Relaxed structures from a DFT study of atomic H adsorbed on amorphous HfO2 with 6.7 F per nm²

They can include metastable forms and reference structures, such as a clean host or a free molecule. Learned potentials proposed many of the starting structures, and made any amorphous part.

A slab (F8H7Hf28O55, net moment 1 μB), relaxed in r2SCAN+rVV10 with the first 49 atoms held:
98
Lattice="11.0452 0 0 -0.3012 10.8186 0 0 0 30" pbc="T T F"
H 3.936 6.808 5
O 4.146 7.473 5.655
H 0.503 1.544 6.021
H 2.618 3.776 6.006
O 1.034 0.885 6.479
O 1.971 3.436 6.627
H 6.892 8.544 6.691
O 1.544 9.102 6.869
O 9.528 8.735 7.066
Hf 3.057 7.979 7.209
H 4.377 10.627 7.22
O 2.018 6.307 7.3
O 4.565 9.685 7.311
O 6.901 8.257 7.61
Hf -0.088 9.996 7.559
O 10.165 4.413 7.75
Hf 2.333 1.742 7.914
O 4.261 1.958 7.916
Hf 1.026 4.792 7.981
H 6.879 6.044 7.958
O 9.872 0.572 8.287
O 6.962 5.309 8.578
O 7.571 2.533 8.751
Hf 8.725 8.243 8.782
O 1.72 0.124 8.932
Hf 5.617 9.168 9.042
O 1.548 3.061 9.13
Hf 8.717 4.309 9.109
O 3.958 7.954 9.117
Hf 5.618 2.347 9.356
O 9.403 6.454 9.389
O 10.53 9.066 9.431
O 5.564 0.263 9.567
Hf 8.797 1.012 9.78
O 7.66 9.826 9.836
O 0.983 5.385 9.872
O 5.046 4.194 9.951
O 6.887 7.56 9.973
O 9.74 2.813 10.215
Hf 6.206 5.764 10.69
O 1.466 8.172 10.661
Hf 0.733 10.249 10.7
Hf -0.152 6.857 10.828
Hf 0.517 3.438 10.92
O 7.726 4.499 10.956
O 4.279 2.079 11.061
O 6.846 1.814 11.203
Hf 3.387 7.977 11.179
O 5.192 9.052 11.168
O 9.947 0.179 11.267
O 0.973 1.491 11.355
O 4.242 6.154 11.35
Hf 5.173 0.334 11.63
O 10.318 5.062 11.638
O 2.773 10.255 11.552
Hf 7.351 8.709 11.734
Hf 4.053 3.968 11.823
O 9.373 8.134 11.789
O 2.063 4.062 12.172
O 6.877 6.826 12.382
O 6.705 10.472 12.519
Hf 7.41 3.187 12.599
O 5.795 4.391 12.671
O 0.42 9.877 12.746
Hf 10.731 1.059 12.995
O 0.32 6.944 12.982
O -0.058 3.144 13.224
O 8.805 1.778 13.324
O 3.045 8.295 13.278
O 4.497 0.17 13.538
O 3.813 2.705 13.536
Hf 10.308 5.147 13.62
Hf 10.032 8.606 13.708
Hf 2.303 10.181 13.677
O 8.323 4.728 13.772
O 7.851 8.658 13.898
O 1.51 1.2 14.042
O 6.449 1.947 14.022
Hf 1.917 3.262 14.103
Hf 2.067 6.713 14.128
Hf 7.78 0.254 14.186
Hf 7.481 6.574 14.238
O 3.398 5.099 14.308
O 9.497 10.514 14.363
O 9.456 6.837 14.654
F 5.491 7.102 14.731
O 0.898 4.99 14.78
Hf 4.665 1.638 14.93
O 0.973 8.689 14.914
F 3.369 0.038 15.617
F 6.428 0.168 15.731
F 5.237 3.511 15.835
Hf 4.647 5.494 15.778
F 2.886 2.653 15.863
F 6.773 5.562 15.935
F 3.231 7.043 15.904
H 1.017 8.769 15.874
F 4.199 5.317 17.61
